Relaxed structures from a DFT study of the Σ9 (110)/(-7-78)[1-10] asymmetric tilt grain boundary in bcc Ta

They can include metastable forms and reference structures, such as a clean host or a free molecule. Learned potentials proposed many of the starting structures, and made any amorphous part.

One form of the boundary (Ta226), relaxed in r2SCAN:
226
Lattice="9.3474 0 0.0029 2.3369 14.8717 -0.0051 2.3194 -2.2054 29.6943" pbc="T T T"
Ta 3.503 0.022 1.125
Ta 1.178 1.666 1.129
Ta 5.83 1.67 1.146
Ta 3.508 3.302 1.126
Ta 1.162 4.945 1.134
Ta 5.856 4.937 1.105
Ta 3.502 6.616 1.124
Ta 3.476 13.173 1.139
Ta 8.173 0.025 1.17
Ta 8.183 6.598 1.18
Ta 5.84 8.27 1.18
Ta 10.513 8.26 1.194
Ta 3.507 9.938 1.186
Ta 8.171 9.944 1.227
Ta 10.533 11.541 1.176
Ta 5.823 11.564 1.21
Ta 8.203 13.152 1.213
Ta 8.188 3.256 1.259
Ta 1.253 0.02 3.346
Ta 5.734 0.033 3.369
Ta 3.52 4.976 3.377
Ta 5.878 6.55 3.443
Ta 5.832 13.247 3.431
Ta 10.503 13.194 3.386
Ta 3.49 1.676 3.463
Ta 1.119 3.307 3.494
Ta 5.878 3.307 3.49
Ta 8.17 4.927 3.504
Ta 10.491 6.535 3.502
Ta 3.488 8.26 3.466
Ta 8.209 8.275 3.5
Ta 5.83 9.895 3.49
Ta 10.532 9.896 3.513
Ta 3.516 11.585 3.726
Ta 8.149 11.579 3.832
Ta 8.176 1.343 3.962
Ta 3.431 3.446 5.566
Ta 5.813 8.257 5.623
Ta 3.603 6.564 5.685
Ta 8.156 6.59 5.741
Ta 5.851 11.555 5.711
Ta 9.016 13.89 5.692
Ta 11.994 13.88 5.682
Ta 1.225 1.707 5.785
Ta 5.76 1.733 5.786
Ta 10.629 8.154 5.794
Ta 10.491 11.439 5.784
Ta 3.494 -0.416 5.935
Ta 8.199 3.437 5.885
Ta 5.845 4.931 6.095
Ta 3.523 9.656 6.077
Ta 8.198 9.522 6.265
Ta 10.547 5.135 6.482
Ta 8.174 0.977 7.129
Ta 3.636 12.021 7.442
Ta 8.053 11.993 7.452
Ta 3.496 1.767 7.604
Ta 3.63 4.591 8.043
Ta 6.404 7.431 8.044
Ta 9.412 7.447 8.123
Ta 1.27 -0.048 8.173
Ta 5.723 -0.049 8.167
Ta 8.088 5.036 8.157
Ta 3.098 7.287 8.263
Ta 10.562 10.206 8.251
Ta 5.826 10.402 8.291
Ta 10.507 13.236 8.438
Ta 6.327 2.764 8.581
Ta 10.045 2.795 8.577
Ta 5.842 13.366 9.005
Ta 8.107 9.453 9.482
Ta 3.565 9.561 9.548
Ta 10.569 5.362 9.665
Ta 5.75 5.33 9.757
Ta 8.182 1.083 9.986
Ta 3.499 1.261 10.13
Ta 3.503 12.177 10.184
Ta 8.182 12.165 10.195
Ta 10.587 8.17 10.518
Ta 5.737 8.179 10.574
Ta 8.175 3.905 10.725
Ta 3.477 4.003 10.762
Ta 8.14 6.754 10.895
Ta 1.174 -0.045 10.983
Ta 5.831 -0.035 10.981
Ta 5.863 10.879 11.234
Ta 10.492 10.85 11.191
Ta 3.484 6.734 11.449
Ta 5.837 2.737 11.702
Ta 10.507 2.733 11.661
Ta 10.508 13.565 11.94
Ta 5.847 13.585 11.992
Ta 8.185 9.518 12.292
Ta 3.499 9.554 12.344
Ta 5.861 5.514 12.532
Ta 10.473 5.523 12.485
Ta 3.499 1.487 12.836
Ta 8.176 1.468 12.797
Ta 3.507 12.301 13.036
Ta 8.172 12.28 13.027
Ta 5.829 8.258 13.349
Ta 10.529 8.254 13.338
Ta 3.502 4.243 13.543
Ta 8.167 4.202 13.534
Ta 10.51 0.147 13.793
Ta 5.842 0.168 13.8
Ta 10.509 11.008 14.044
Ta 5.841 11.022 14.062
Ta 3.51 6.959 14.344
Ta 8.164 6.953 14.276
Ta 10.513 2.915 14.537
Ta 5.836 2.938 14.571
Ta 10.507 13.753 14.839
Ta 3.506 -1.099 14.853
Ta 8.177 9.716 15.122
Ta 3.5 9.739 15.156
Ta 10.503 5.695 15.349
Ta 5.849 5.701 15.417
Ta 3.504 1.646 15.649
Ta 8.172 1.632 15.631
Ta 3.503 12.507 15.9
Ta 8.171 12.487 15.892
Ta 10.511 8.412 16.15
Ta 5.846 8.452 16.159
Ta 8.184 4.397 16.344
Ta 3.484 4.4 16.355
Ta 5.841 0.375 16.666
Ta 10.506 0.354 16.657
Ta 5.837 11.187 16.896
Ta 10.514 11.167 16.856
Ta 3.54 7.132 17.208
Ta 8.152 7.141 17.161
Ta 10.514 3.101 17.348
Ta 5.828 3.137 17.401
Ta 8.166 -0.93 17.701
Ta 3.505 -0.91 17.753
Ta 3.506 9.922 18.031
Ta 8.176 9.918 17.991
Ta 10.529 5.92 18.244
Ta 3.521 1.804 18.502
Ta 8.15 1.775 18.458
Ta 8.182 12.69 18.712
Ta 12.839 12.699 18.71
Ta 5.873 5.901 18.797
Ta 10.536 8.651 18.93
Ta 5.838 8.749 18.968
Ta 8.276 4.475 19.119
Ta 3.426 4.485 19.175
Ta 5.831 0.49 19.498
Ta 10.51 0.477 19.509
Ta 10.514 11.393 19.563
Ta 5.831 11.572 19.707
Ta 8.263 7.325 19.935
Ta 3.444 7.293 20.028
Ta 10.447 3.093 20.145
Ta 5.906 3.202 20.21
Ta 8.171 -0.711 20.688
Ta 3.968 9.86 21.116
Ta 7.686 9.891 21.112
Ta 3.506 -0.581 21.254
Ta 8.187 2.252 21.401
Ta 3.451 2.449 21.442
Ta 10.915 5.367 21.43
Ta 5.925 7.618 21.535
Ta 8.29 12.704 21.526
Ta 12.743 12.702 21.52
Ta 4.601 5.207 21.57
Ta 7.609 5.224 21.648
Ta 10.383 8.064 21.65
Ta 10.517 10.888 22.089
Ta 5.96 0.662 22.24
Ta 10.377 0.633 22.251
Ta 5.839 11.678 22.564
Ta 3.466 7.52 23.21
Ta 5.815 3.133 23.428
Ta 10.49 2.999 23.616
Ta 8.168 7.723 23.597
Ta 5.814 9.218 23.807
Ta 10.519 13.071 23.758
Ta 3.522 1.215 23.909
Ta 3.384 4.5 23.899
Ta 8.253 10.921 23.906
Ta 12.788 10.947 23.908
Ta 2.019 -1.226 24.01
Ta 4.997 -1.235 24.001
Ta 8.162 1.099 23.981
Ta 5.857 6.065 23.952
Ta 10.41 6.091 24.008
Ta 8.2 4.398 24.07
Ta 10.582 9.209 24.127
Ta 5.837 11.311 25.731
Ta 5.864 1.075 25.861
Ta 10.497 1.07 25.967
Ta 3.481 2.758 26.18
Ta 8.183 2.76 26.202
Ta 5.804 4.379 26.192
Ta 10.525 4.395 26.227
Ta 3.522 6.12 26.191
Ta 5.843 7.728 26.189
Ta 8.135 9.348 26.203
Ta 12.894 9.348 26.198
Ta 10.523 10.978 26.23
Ta 8.181 -0.592 26.262
Ta 3.51 -0.539 26.307
Ta 8.135 6.104 26.25
Ta 10.493 7.678 26.316
Ta 8.279 12.622 26.323
Ta 12.76 12.634 26.347
Ta 5.825 9.398 28.434
Ta 5.81 -0.498 28.48
Ta 3.48 1.113 28.516
Ta 8.19 1.09 28.483
Ta 5.842 2.711 28.466
Ta 10.506 2.717 28.507
Ta 3.5 4.395 28.499
Ta 8.173 4.385 28.512
Ta 5.83 6.057 28.513
Ta 8.183 10.984 28.547
Ta 5.84 12.629 28.523
Ta 10.537 -0.518 28.554
Ta 10.511 6.039 28.569
Ta 8.157 7.718 28.588
Ta 12.851 7.709 28.559
Ta 10.505 9.353 28.566
Ta 12.835 10.988 28.563
Ta 10.51 12.633 28.568

One form of the boundary (Ta200), relaxed in r2SCAN:
200
Lattice="9.3474 0 0.0006 2.3369 14.8717 -0.0024 4.6565 0.7111 26.3139" pbc="T T T"
Ta 5.841 1.625 1.148
Ta 3.536 3.252 1.144
Ta 1.165 4.974 1.126
Ta 5.839 4.98 1.144
Ta 3.51 6.618 1.146
Ta 8.172 6.619 1.146
Ta 3.518 9.902 1.134
Ta 10.512 11.588 1.148
Ta 3.503 0.032 1.203
Ta 1.17 1.647 1.189
Ta 8.142 3.25 1.158
Ta 5.847 8.213 1.224
Ta 10.516 8.247 1.184
Ta 8.171 9.903 1.157
Ta 5.844 11.563 1.179
Ta 3.51 13.24 1.184
Ta 8.171 13.228 1.205
Ta 10.518 14.897 1.177
Ta 3.413 4.977 3.346
Ta 8.264 4.971 3.347
Ta 1.168 3.336 3.43
Ta 5.83 3.275 3.38
Ta 10.529 9.936 3.411
Ta 3.541 11.512 3.446
Ta 10.508 6.621 3.496
Ta 3.54 8.267 3.503
Ta 8.133 8.268 3.502
Ta 5.828 9.886 3.507
Ta 8.154 11.496 3.504
Ta 5.876 13.238 3.491
Ta 10.504 13.23 3.458
Ta 3.504 14.865 3.479
Ta 8.192 14.868 3.506
Ta 8.197 1.684 3.733
Ta 3.483 1.667 3.773
Ta 5.838 6.286 3.971
Ta 10.451 8.389 5.594
Ta 3.475 13.228 5.611
Ta 10.537 1.654 5.699
Ta 4.326 3.97 5.688
Ta 7.305 3.968 5.688
Ta 10.614 11.534 5.684
Ta 5.816 11.552 5.731
Ta 5.816 1.531 5.778
Ta 3.419 6.681 5.791
Ta 8.234 6.661 5.788
Ta 8.289 13.127 5.782
Ta 5.86 8.391 5.879
Ta 10.49 4.54 5.953
Ta 3.507 9.89 6.083
Ta 10.534 14.629 6.072
Ta 5.863 14.494 6.244
Ta 8.206 10.096 6.45
Ta 5.829 5.933 7.131
Ta 8.318 2.123 7.442
Ta 3.375 2.083 7.463
Ta 10.498 6.715 7.636
Ta 10.634 9.562 8.035
Ta 4.044 12.388 8.027
Ta 5.746 9.995 8.143
Ta 7.06 12.405 8.103
Ta 5.891 0.283 8.23
Ta 3.381 4.911 8.177
Ta 8.273 4.914 8.185
Ta 10.09 12.267 8.243
Ta 10.491 0.489 8.277
Ta 5.831 3.32 8.436
Ta 3.99 7.718 8.578
Ta 7.702 7.753 8.567
Ta 10.509 3.461 9.036
Ta 5.764 14.415 9.463
Ta 10.579 14.532 9.545
Ta 8.233 10.323 9.642
Ta 3.411 10.287 9.752
Ta 5.85 6.028 9.995
Ta 3.495 2.247 10.202
Ta 8.186 2.271 10.195
Ta 10.507 6.199 10.168
Ta 8.252 13.126 10.475
Ta 12.746 13.139 10.546
Ta 5.842 8.852 10.699
Ta 10.478 8.943 10.735
Ta 5.806 11.714 10.901
Ta 3.489 4.904 11.011
Ta 8.197 4.898 11.027
Ta 5.824 0.931 11.158
Ta 10.522 0.968 11.246
Ta 10.49 11.683 11.418
Ta 3.497 7.675 11.711
Ta 8.173 7.678 11.689
Ta 5.839 3.653 11.953
Ta 10.519 3.669 12.082
Ta 5.841 14.482 12.258
Ta 10.504 14.498 12.332
Ta 8.151 10.483 12.456
Ta 12.847 10.461 12.504
Ta 5.844 6.401 12.794
Ta 10.509 6.444 12.857
Ta 3.503 2.35 12.993
Ta 8.176 2.375 13.022
Ta 8.167 13.203 13.292
Ta 12.839 13.228 13.321
Ta 5.834 9.135 13.457
Ta 10.498 9.177 13.519
Ta 3.496 5.117 13.81
Ta 8.191 5.096 13.858
Ta 5.838 1.08 13.982
Ta 10.501 1.096 14.056
Ta 5.824 11.909 14.232
Ta 10.503 11.925 14.361
Ta 8.169 7.901 14.625
Ta 12.845 7.904 14.603
Ta 5.852 3.896 14.895
Ta 5.82 14.611 15.068
Ta 10.518 14.647 15.156
Ta 8.145 10.681 15.287
Ta 12.853 10.674 15.303
Ta 10.536 3.864 15.413
Ta 5.864 6.635 15.579
Ta 10.5 6.727 15.615
Ta 3.596 2.439 15.768
Ta 8.091 2.453 15.839
Ta 5.836 9.38 16.146
Ta 8.157 13.307 16.118
Ta 12.848 13.331 16.112
Ta 10.492 9.551 16.319
Ta 12.932 5.291 16.562
Ta 8.11 5.256 16.672
Ta 5.763 1.046 16.769
Ta 10.579 1.163 16.851
Ta 5.833 12.117 17.278
Ta 8.64 7.825 17.747
Ta 12.352 7.86 17.736
Ta 10.512 12.259 17.878
Ta 5.852 15.09 18.037
Ta 6.253 3.312 18.07
Ta 8.069 10.664 18.129
Ta 12.961 10.668 18.137
Ta 10.452 15.295 18.084
Ta 9.282 3.173 18.211
Ta 10.597 5.583 18.171
Ta 12.298 3.19 18.287
Ta 5.709 6.016 18.279
Ta 5.845 8.864 18.677
Ta 8.024 13.456 18.872
Ta 12.967 13.495 18.851
Ta 10.513 9.645 19.183
Ta 8.137 5.483 19.864
Ta 10.48 1.084 20.07
Ta 5.809 0.949 20.242
Ta 12.836 5.688 20.231
Ta 10.483 7.188 20.435
Ta 5.852 11.038 20.361
Ta 8.054 2.452 20.532
Ta 8.108 8.917 20.526
Ta 12.924 8.897 20.523
Ta 10.526 14.047 20.536
Ta 5.729 4.044 20.63
Ta 10.526 4.026 20.583
Ta 9.037 11.61 20.626
Ta 12.016 11.609 20.626
Ta 5.806 13.924 20.615
Ta 12.867 2.351 20.703
Ta 5.892 7.19 20.719
Ta 10.505 9.292 22.343
Ta 12.86 13.912 22.541
Ta 8.146 13.895 22.581
Ta 8.151 0.71 22.807
Ta 12.838 0.713 22.835
Ta 10.467 2.341 22.823
Ta 8.188 4.082 22.81
Ta 10.514 5.693 22.806
Ta 8.209 7.31 22.811
Ta 12.802 7.311 22.811
Ta 5.834 8.957 22.817
Ta 5.838 2.348 22.856
Ta 12.801 4.067 22.868
Ta 5.813 5.643 22.903
Ta 15.174 12.242 22.884
Ta 10.513 12.303 22.934
Ta 8.078 10.607 22.967
Ta 12.93 10.601 22.968
Ta 5.824 0.681 25.137
Ta 12.832 2.339 25.13
Ta 8.172 2.351 25.109
Ta 10.498 4.015 25.135
Ta 5.826 7.331 25.13
Ta 10.495 7.366 25.089
Ta 15.172 13.932 25.125
Ta 12.84 15.547 25.11
Ta 5.83 3.99 25.166
Ta 8.171 5.676 25.157
Ta 12.825 5.677 25.18
Ta 8.171 8.959 25.167
Ta 12.832 8.96 25.167
Ta 10.504 10.598 25.169
Ta 15.177 10.604 25.188
Ta 8.2 12.328 25.155
Ta 12.806 12.326 25.17
Ta 10.502 13.954 25.165

One form of the boundary (Ta246), relaxed in r2SCAN:
246
Lattice="9.3474 0 -0.0014 -2.3369 14.8717 -0.0038 -2.3492 3.553 32.2613" pbc="T T T"
Ta 2.337 0.007 0.013
Ta 7.004 3.295 -0.004
Ta 4.667 4.951 0.002
Ta 7.011 6.606 0.004
Ta 4.682 8.25 0.039
Ta -0.006 8.257 -0.004
Ta 2.339 9.911 -0.001
Ta 7.006 9.919 0.017
Ta 0.002 11.568 0.005
Ta 4.664 11.582 0.008
Ta 2.338 13.24 0.013
Ta 7.014 13.231 0.026
Ta 7.015 1.632 2.331
Ta -0.024 3.247 2.308
Ta 4.697 3.245 2.319
Ta 2.337 4.966 2.305
Ta 7.009 4.973 2.326
Ta 0.014 6.603 2.311
Ta 4.66 6.601 2.327
Ta 2.338 8.241 2.312
Ta 0.003 9.905 2.314
Ta 4.674 9.917 2.319
Ta 2.335 11.599 2.317
Ta 7.017 11.589 2.313
Ta 4.678 13.241 2.343
Ta 2.34 1.641 2.369
Ta 7.009 8.187 2.364
Ta 0.003 13.239 2.357
Ta -2.324 14.91 2.382
Ta 2.329 14.908 2.409
Ta 0.126 4.955 4.522
Ta 4.548 4.959 4.533
Ta 2.345 9.964 4.548
Ta 7.009 9.961 4.532
Ta 2.341 3.312 4.616
Ta 7 3.28 4.568
Ta 4.66 11.536 4.647
Ta 2.336 6.626 4.72
Ta 0.001 8.268 4.653
Ta 4.683 8.266 4.664
Ta 0.017 11.529 4.665
Ta 2.34 13.233 4.683
Ta 7.008 13.228 4.652
Ta -0.01 14.828 4.69
Ta 4.685 14.863 4.669
Ta 0.021 1.679 4.873
Ta 4.639 1.66 5.001
Ta 7.013 6.192 5.086
Ta 7.025 8.416 6.618
Ta 2.334 8.55 6.76
Ta 2.363 1.622 6.896
Ta -0.868 3.995 6.858
Ta 5.531 4.001 6.87
Ta 7.019 11.445 6.903
Ta 2.341 11.56 6.933
Ta 4.79 13.142 6.898
Ta -0.108 13.155 6.918
Ta 6.977 1.537 6.956
Ta 0.067 6.712 6.972
Ta 4.617 6.733 6.987
Ta 2.347 4.537 7.101
Ta -2.352 14.685 7.171
Ta 2.346 14.439 7.446
Ta -0.04 9.972 7.625
Ta 4.72 9.973 7.577
Ta 7.013 6.016 8.302
Ta 0.132 2.087 8.588
Ta 4.573 2.063 8.62
Ta 2.334 6.836 8.741
Ta 7.001 8.899 9.177
Ta 0.115 4.862 9.307
Ta 4.549 4.863 9.311
Ta 2.339 9.845 9.302
Ta 0.862 12.345 9.268
Ta 3.823 12.355 9.266
Ta -0.011 15.291 9.449
Ta 4.68 15.303 9.46
Ta 7.014 3.366 9.679
Ta -2.333 11.649 9.675
Ta -0.012 7.564 10.037
Ta 4.671 7.565 10.043
Ta 2.329 3.33 10.161
Ta -2.337 14.29 10.459
Ta 2.325 14.339 10.645
Ta -0.053 10.223 10.853
Ta 4.724 10.23 10.851
Ta 7.005 6.138 11.115
Ta -0.008 2.121 11.31
Ta 2.325 6.058 11.291
Ta 4.677 2.193 11.362
Ta -0.123 13.068 11.693
Ta 4.78 13.081 11.692
Ta 2.333 8.791 11.869
Ta 7.006 8.908 11.906
Ta 2.335 11.635 11.968
Ta -0.026 4.864 12.133
Ta 4.681 4.881 12.14
Ta 4.652 15.762 12.331
Ta 0.014 15.765 12.378
Ta -2.344 11.633 12.623
Ta -0.029 7.631 12.906
Ta 4.69 7.632 12.909
Ta 7.008 3.604 13.046
Ta 2.322 3.591 13.151
Ta 2.333 14.424 13.435
Ta -2.342 14.451 13.406
Ta 0.032 10.42 13.667
Ta 4.631 10.425 13.669
Ta 7.005 6.35 13.947
Ta 2.328 6.381 14.044
Ta -0.018 2.321 14.171
Ta 4.675 2.328 14.198
Ta -0.037 13.177 14.472
Ta 4.695 13.177 14.476
Ta 2.33 9.097 14.715
Ta 7.004 9.127 14.721
Ta -0.011 5.059 14.967
Ta 4.668 5.07 14.981
Ta -0.014 15.916 15.211
Ta 4.674 15.911 15.197
Ta 2.33 11.866 15.346
Ta -2.348 11.875 15.48
Ta -0.001 7.825 15.759
Ta 4.659 7.824 15.764
Ta 2.325 3.788 16.02
Ta 7.001 3.77 15.972
Ta 2.331 14.628 16.242
Ta -2.345 14.646 16.29
Ta -0.003 10.592 16.498
Ta 4.658 10.591 16.503
Ta 7.004 6.54 16.782
Ta 2.326 6.55 16.916
Ta -0.017 2.504 17.065
Ta 4.671 2.5 17.051
Ta -0.011 13.345 17.281
Ta 4.667 13.357 17.295
Ta -2.347 9.288 17.541
Ta 2.327 9.319 17.547
Ta -0.039 5.238 17.786
Ta 4.694 5.238 17.79
Ta -0.019 16.087 18.064
Ta 4.674 16.095 18.091
Ta 2.328 12.034 18.217
Ta -2.349 12.066 18.314
Ta 0.026 7.99 18.593
Ta 4.624 7.996 18.595
Ta 2.323 3.992 18.827
Ta 6.998 3.965 18.856
Ta 2.334 14.825 19.111
Ta -2.352 14.811 19.216
Ta -0.033 10.783 19.353
Ta 4.685 10.785 19.356
Ta 7 6.783 19.638
Ta 0.005 2.654 19.931
Ta 4.642 2.651 19.884
Ta -0.024 13.535 20.122
Ta 4.683 13.552 20.129
Ta 2.321 6.78 20.294
Ta -2.35 9.507 20.355
Ta 2.324 9.624 20.393
Ta -0.124 5.335 20.57
Ta 4.779 5.348 20.569
Ta -0.021 16.222 20.9
Ta 2.332 12.358 20.971
Ta 4.664 16.295 20.951
Ta -2.348 12.277 21.147
Ta -0.068 8.186 21.411
Ta 4.709 8.192 21.409
Ta 2.331 4.077 21.617
Ta 6.993 4.126 21.803
Ta 2.327 15.086 22.101
Ta -0.014 10.85 22.218
Ta 4.669 10.852 22.225
Ta 6.99 6.767 22.587
Ta -2.357 15.049 22.583
Ta -0.023 3.113 22.802
Ta 4.667 3.125 22.813
Ta 0.833 6.06 22.996
Ta 3.795 6.07 22.994
Ta 2.318 8.571 22.96
Ta 0.108 13.553 22.951
Ta 4.541 13.553 22.955
Ta -2.344 9.516 23.085
Ta 2.322 11.58 23.521
Ta 0.083 16.352 23.642
Ta 4.524 16.328 23.674
Ta -2.356 12.4 23.96
Ta 4.697 8.443 24.637
Ta -0.064 8.442 24.685
Ta 2.31 3.976 24.816
Ta 7.008 3.731 25.091
Ta 2.309 13.879 25.161
Ta 4.765 5.26 25.343
Ta 2.315 6.856 25.329
Ta 0.04 11.683 25.275
Ta 4.589 11.703 25.29
Ta -2.32 16.879 25.306
Ta -0.134 5.274 25.364
Ta -2.363 6.971 25.359
Ta -0.874 14.414 25.392
Ta 5.525 14.421 25.404
Ta 2.294 16.793 25.365
Ta 2.322 9.865 25.501
Ta -2.369 10 25.644
Ta -2.357 12.223 27.176
Ta 0.018 16.756 27.261
Ta 4.635 16.737 27.389
Ta 2.32 11.79 27.542
Ta -0.028 3.553 27.593
Ta 4.666 3.587 27.572
Ta 2.316 5.183 27.579
Ta 6.996 5.187 27.608
Ta -0.004 6.88 27.615
Ta 4.64 6.887 27.597
Ta -0.027 10.15 27.598
Ta 4.656 10.147 27.609
Ta 2.316 15.104 27.646
Ta -2.353 8.454 27.73
Ta 2.312 8.452 27.714
Ta 0.108 13.456 27.729
Ta 4.531 13.461 27.74
Ta -2.344 15.136 27.694
Ta 2.327 3.507 29.853
Ta 6.98 3.505 29.88
Ta -0.021 5.175 29.919
Ta 4.654 5.176 29.905
Ta -2.361 6.827 29.949
Ta 2.321 6.817 29.945
Ta -0.017 8.499 29.943
Ta 4.654 8.511 29.948
Ta -2.353 10.229 29.898
Ta 2.319 10.175 29.95
Ta -0.003 11.815 29.934
Ta -2.352 13.443 29.935
Ta -0.04 15.171 29.943
Ta -2.359 16.784 29.931
Ta 2.316 16.775 29.893
Ta 4.643 11.812 29.951
Ta 2.319 13.45 29.957
Ta 4.681 15.169 29.954
Ta -2.357 5.184 32.236
Ta 2.318 5.175 32.249
Ta -2.35 8.497 32.244
Ta -0.025 10.166 32.223
Ta 2.32 18.409 32.249
Ta -0.008 6.834 32.254

One form of the boundary (Ta228), relaxed in r2SCAN:
228
Lattice="9.3474 0 -0.0033 -2.3369 14.8717 -0.0065 0.0255 2.7572 29.9517" pbc="T T T"
Ta 0 0 0
Ta 4.674 0 0
Ta 2.328 8.252 0.026
Ta 0.008 9.882 0.028
Ta 4.673 9.879 0.019
Ta 7.005 11.529 0.034
Ta -0.012 13.208 0.009
Ta 4.672 13.207 0.01
Ta -0.009 6.595 0.057
Ta 2.339 11.535 0.056
Ta 2.376 3.367 2.238
Ta 6.972 3.355 2.239
Ta 0.006 1.689 2.346
Ta 4.674 1.677 2.332
Ta 4.654 4.957 2.315
Ta 7.016 6.636 2.33
Ta 7.016 9.881 2.341
Ta 0.006 11.553 2.322
Ta 4.674 11.551 2.324
Ta 2.34 13.248 2.343
Ta 7.021 13.236 2.325
Ta 0.01 14.859 2.292
Ta 4.679 14.852 2.29
Ta 0 4.869 2.434
Ta 2.308 6.627 2.364
Ta -0.017 8.253 2.383
Ta 4.678 8.273 2.353
Ta 2.321 9.843 2.417
Ta 7.147 1.799 4.399
Ta 2.217 1.857 4.402
Ta 4.742 6.686 4.543
Ta 6.879 4.895 4.573
Ta 2.379 4.966 4.626
Ta 2.332 11.677 4.576
Ta 7.02 11.659 4.578
Ta -0.006 13.208 4.646
Ta 4.693 13.196 4.633
Ta -0.109 6.571 4.689
Ta 0.006 9.917 4.701
Ta 4.674 9.962 4.71
Ta 7.03 14.878 4.713
Ta 2.335 14.951 4.678
Ta 7.015 8.23 4.787
Ta 2.337 7.989 5.086
Ta 4.646 3.067 5.164
Ta -0.056 3.591 5.478
Ta 4.59 15.178 6.529
Ta 0.084 15.25 6.531
Ta 7.045 10.243 6.71
Ta 2.36 10.259 6.695
Ta 4.123 5.707 6.918
Ta 6.927 3.141 7.009
Ta 2.374 3.301 7.035
Ta 1.156 5.822 7.008
Ta 7.417 5.856 7.054
Ta 0.002 8.53 7.128
Ta 2.335 13.258 7.05
Ta 7.024 13.287 7.055
Ta 4.742 8.649 7.176
Ta 0.02 11.74 7.609
Ta 4.689 11.754 7.644
Ta 0.025 1.154 7.791
Ta 4.641 1.062 7.971
Ta 2.433 7.785 8.42
Ta -0.066 3.792 8.598
Ta 7.012 7.956 8.593
Ta 4.74 3.71 8.711
Ta -0.01 14.326 9.018
Ta 4.695 14.408 9.03
Ta 2.356 10.514 9.238
Ta 7.017 10.579 9.257
Ta -0.033 6.529 9.433
Ta 4.779 6.531 9.475
Ta 2.327 2.229 9.605
Ta 7.037 2.276 9.703
Ta 2.371 5.091 9.847
Ta 2.359 13.21 9.927
Ta 7.003 13.223 9.921
Ta 0.038 9.203 10.179
Ta 4.67 9.211 10.196
Ta 7.034 5.065 10.299
Ta 0.004 1.081 10.693
Ta 4.686 1.069 10.758
Ta 0.012 11.938 10.917
Ta 4.682 11.941 10.91
Ta 2.346 7.869 11.24
Ta 7.027 7.902 11.318
Ta 0.02 3.879 11.414
Ta 4.673 3.867 11.471
Ta 0.002 14.688 11.824
Ta 4.688 14.687 11.824
Ta 2.349 10.646 11.99
Ta 7.016 10.67 12.026
Ta 0.009 6.601 12.256
Ta 4.691 6.607 12.268
Ta 2.336 2.558 12.465
Ta 7.024 2.583 12.507
Ta 2.342 13.381 12.8
Ta 7.017 13.385 12.8
Ta 0.017 9.36 13.014
Ta 4.675 9.364 13.037
Ta 2.349 5.314 13.185
Ta 7.024 5.316 13.247
Ta 0.006 1.282 13.549
Ta 4.678 1.277 13.557
Ta 0.007 12.114 13.819
Ta 4.679 12.13 13.832
Ta 2.344 8.069 14.081
Ta 7.022 8.09 14.116
Ta 0.019 4.05 14.27
Ta 4.674 4.053 14.285
Ta 0 14.857 14.637
Ta 4.687 14.861 14.642
Ta 2.349 10.836 14.852
Ta 7.009 10.854 14.868
Ta 0.016 6.76 15.085
Ta 4.677 6.778 15.101
Ta 2.339 2.754 15.311
Ta 7.025 2.757 15.317
Ta 2.352 13.562 15.668
Ta 7.006 13.564 15.683
Ta 0.004 9.524 15.837
Ta 4.682 9.545 15.872
Ta 2.347 5.484 16.121
Ta 7.019 5.5 16.134
Ta 2.347 16.337 16.396
Ta 7.019 16.333 16.404
Ta 0.002 12.298 16.707
Ta 4.677 12.3 16.769
Ta 2.351 8.251 16.916
Ta 7.008 8.254 16.94
Ta 0.009 4.229 17.153
Ta 4.684 4.233 17.153
Ta 0.002 15.032 17.446
Ta 4.689 15.056 17.488
Ta 2.335 11.007 17.685
Ta 7.017 11.013 17.697
Ta 0.01 6.944 17.927
Ta 4.677 6.968 17.963
Ta 2.337 2.927 18.129
Ta 7.024 2.927 18.129
Ta 2.352 13.747 18.482
Ta 7.005 13.735 18.539
Ta -0.001 9.712 18.635
Ta 4.68 9.745 18.713
Ta 2.343 5.674 19.043
Ta 7.013 5.677 19.036
Ta 2.34 16.545 19.195
Ta 7.021 16.533 19.26
Ta -0.008 12.549 19.654
Ta 2.356 8.404 19.757
Ta 6.988 8.411 19.774
Ta 0.023 4.391 20.033
Ta 4.667 4.404 20.027
Ta 4.655 12.524 20.106
Ta -0.012 15.338 20.25
Ta 4.699 15.385 20.348
Ta 2.246 11.083 20.478
Ta 7.058 11.085 20.52
Ta 0.009 7.035 20.696
Ta 4.67 7.1 20.716
Ta 2.33 3.206 20.924
Ta 7.035 3.288 20.935
Ta 2.286 13.904 21.242
Ta 0.013 9.659 21.36
Ta 7.092 13.822 21.355
Ta 4.592 9.829 21.533
Ta 2.384 16.552 21.982
Ta 7 16.461 22.163
Ta 2.336 5.86 22.309
Ta 7.005 5.874 22.344
Ta 2.283 8.965 22.777
Ta 7.024 9.085 22.825
Ta 0.001 4.327 22.898
Ta 4.691 4.356 22.903
Ta -0.392 11.758 22.899
Ta 5.87 11.793 22.945
Ta 4.651 14.313 22.918
Ta 0.099 14.473 22.944
Ta 2.903 11.908 23.035
Ta -0.019 7.371 23.243
Ta 4.666 7.356 23.258
Ta 2.436 2.436 23.424
Ta 6.941 2.364 23.422
Ta 7.081 14.024 24.475
Ta 2.38 14.547 24.789
Ta 4.689 9.625 24.867
Ta -0.004 2.736 25.24
Ta 2.351 7.653 25.243
Ta 0.011 9.385 25.166
Ta 4.69 2.663 25.275
Ta 2.332 4.419 25.32
Ta 7.032 4.406 25.307
Ta 7.019 7.698 25.252
Ta 7.135 11.044 25.264
Ta 4.646 12.648 25.327
Ta 4.693 5.937 25.377
Ta 0.006 5.955 25.375
Ta 2.283 10.928 25.41
Ta 0.146 12.72 25.38
Ta -0.121 15.815 25.554
Ta 4.809 15.758 25.551
Ta 4.704 7.771 27.536
Ta 7.025 12.746 27.519
Ta 0.005 4.378 27.628
Ta 4.686 4.367 27.61
Ta 2.352 6.063 27.629
Ta 7.02 6.061 27.631
Ta 0.009 7.734 27.612
Ta 2.347 9.341 27.6
Ta 7.043 9.362 27.57
Ta 0.01 10.978 27.623
Ta 4.717 10.987 27.589
Ta 2.371 12.657 27.638
Ta 2.352 15.937 27.621
Ta 7.019 15.925 27.608
Ta 2.347 2.762 27.663
Ta 7.015 2.755 27.661
Ta 4.65 14.247 27.715
Ta 0.054 14.259 27.714
Ta 2.353 4.408 29.943
Ta 7.038 4.406 29.944
Ta 0.021 6.085 29.92
Ta 4.686 6.079 29.897
Ta 2.353 7.735 29.934
Ta 7.018 7.732 29.925
Ta 4.698 9.362 29.927
Ta 7.035 11.019 29.896
